Relaxed crystal structures

SrSbSe2F (P4/nmm), relaxed in optB86b-vdW:
{"group": "P4/nmm", "origin": 2, "cell": {"a": 4.101, "c": 14.333}, "sites": [["Sr", "2c", 0.25, 0.25, 0.0996], ["Sb", "2c", 0.25, 0.25, 0.6308], ["Se", "2c", 0.25, 0.25, 0.3922], ["Se", "2c", 0.25, 0.25, 0.8089], ["F", "2a", 0.75, 0.25, 0]]}

PbBiS2F (P4/nmm), relaxed in optB86b-vdW:
{"group": "P4/nmm", "origin": 2, "cell": {"a": 4.041, "c": 13.917}, "sites": [["Pb", "2c", 0.25, 0.25, 0.1115], ["Bi", "2c", 0.25, 0.25, 0.6282], ["S", "2c", 0.25, 0.25, 0.3925], ["S", "2c", 0.25, 0.25, 0.8089], ["F", "2a", 0.75, 0.25, 0]]}

BaBiSe2F (P4/nmm), relaxed in optB86b-vdW:
{"group": "P4/nmm", "origin": 2, "cell": {"a": 4.276, "c": 14.772}, "sites": [["Ba", "2c", 0.25, 0.25, 0.1048], ["Bi", "2c", 0.25, 0.25, 0.6246], ["Se", "2c", 0.25, 0.25, 0.3969], ["Se", "2c", 0.25, 0.25, 0.8028], ["F", "2a", 0.75, 0.25, 0]]}

CaSbS2F (P4/nmm), relaxed in optB86b-vdW:
{"group": "P4/nmm", "origin": 2, "cell": {"a": 3.874, "c": 13.544}, "sites": [["Ca", "2c", 0.25, 0.25, 0.0989], ["Sb", "2c", 0.25, 0.25, 0.6359], ["S", "2c", 0.25, 0.25, 0.3849], ["S", "2c", 0.25, 0.25, 0.8143], ["F", "2a", 0.75, 0.25, 0]]}

SrBiSe2F (P4/nmm), relaxed in optB86b-vdW:
{"group": "P4/nmm", "origin": 2, "cell": {"a": 4.16, "c": 14.554}, "sites": [["Sr", "2c", 0.25, 0.25, 0.0964], ["Bi", "2c", 0.25, 0.25, 0.6324], ["Se", "2c", 0.25, 0.25, 0.3985], ["Se", "2c", 0.25, 0.25, 0.8141], ["F", "2a", 0.75, 0.25, 0]]}

BaSbSe2F (P4/nmm), relaxed in optB86b-vdW:
{"group": "P4/nmm", "origin": 2, "cell": {"a": 4.216, "c": 14.638}, "sites": [["Ba", "2c", 0.25, 0.25, 0.1076], ["Sb", "2c", 0.25, 0.25, 0.6236], ["Se", "2c", 0.25, 0.25, 0.3929], ["Se", "2c", 0.25, 0.25, 0.7975], ["F", "2a", 0.75, 0.25, 0]]}
